Relaxed crystal structures

Ba2VO4 (I4/mmm), relaxed in r2SCAN:
{"group": "I4/mmm", "cell": {"a": 4.029, "c": 13.049}, "sites": [["Ba", "4e", 0, 0, 0.3598], ["V", "2a", 0, 0, 0], ["O", "4c", 0, 0.5, 0], ["O", "4e", 0, 0, 0.144]]}

VO2 (I-4m2), relaxed in r2SCAN:
{"group": "I-4m2", "cell": {"a": 5.803, "c": 8.152}, "sites": [["V", "8i", 0.2315, 0, 0.1416], ["O", "8i", 0.2212, 0, 0.8903], ["O", "8i", 0.2807, 0, 0.3594]]}

Ba3V2O7 (P21/c), relaxed in r2SCAN:
{"group": "P2_1/a", "cell": {"a": 11.98, "b": 9.808, "c": 8.882, "beta": 119.5}, "sites": [["Ba", "4e", 0.0123, 0.0656, 0.2855], ["Ba", "4e", 0.1635, 0.5663, 0.2103], ["Ba", "4e", 0.3333, 0.9106, 0.2786], ["V", "4e", 0.3047, 0.2358, 0.4364], ["V", "4e", 0.0941, 0.2104, 0.9872], ["O", "4e", 0.3634, 0.3996, 0.4327], ["O", "4e", 0.1943, 0.2364, 0.5184], ["O", "4e", 0.41, 0.101, 0.5407], ["O", "4e", 0.1994, 0.1696, 0.2161], ["O", "4e", 0.0911, 0.3905, 0.9561], ["O", "4e", 0.1559, 0.1414, 0.861], ["O", "4e", 0.9371, 0.159, 0.9312]]}

Ba3V2O7 (P21/m), relaxed in r2SCAN:
{"group": "P2_1/m", "cell": {"a": 7.108, "b": 5.752, "c": 9.117, "beta": 109.39}, "sites": [["Ba", "2e", 0.9171, 0.75, 0.2304], ["Ba", "2e", 0.3446, 0.75, 0.0938], ["Ba", "2e", 0.3786, 0.75, 0.5842], ["V", "2e", 0.1396, 0.25, 0.1447], ["V", "2e", 0.1334, 0.25, 0.4294], ["O", "2a", 0, 0, 0], ["O", "2c", 0, 0, 0.5], ["O", "2e", 0.356, 0.25, 0.0794], ["O", "2e", 0.3457, 0.25, 0.6017], ["O", "2e", 0.9086, 0.25, 0.2239], ["O", "4f", 0.2483, 0.0255, 0.3139]]}
